Relaxed structures from a DFT study of gaseous SnH3F; name: fluorotrihydridotin

They can include metastable forms and fragments. An ion may have rearranged or come apart. Learned potentials proposed many of the starting structures.

The neutral form of SnH3F (1 F, 3 H and 1 Sn atoms, singlet), relaxed in ωB97X-D3(BJ):
5
pbc="F F F"
Sn 0.017 0.09 -0.086
H 1.695 0.309 -0.169
H -0.658 -0.544 -1.506
H -0.817 1.434 0.523
F -0.237 -1.288 1.239

The cation of SnH3F (1 F, 3 H and 1 Sn atoms, charge +1, doublet), relaxed in ωB97X-D3(BJ):
5
pbc="F F F"
Sn 0.349 1.058 -0.011
H 1.89 0.454 0.401
H -1.073 -1.549 -0.838
H -0.89 1.112 1.165
F -0.276 -1.074 -0.717

The anion of SnH3F (1 F, 3 H and 1 Sn atoms, charge -1, doublet), relaxed in ωB97X-D3(BJ):
5
pbc="F F F"
Sn -0.232 -0.188 -0.11
H 1.488 -0.382 -0.344
H -0.664 0.199 -1.87
H -0.39 1.435 0.516
F -0.2 -1.064 1.808
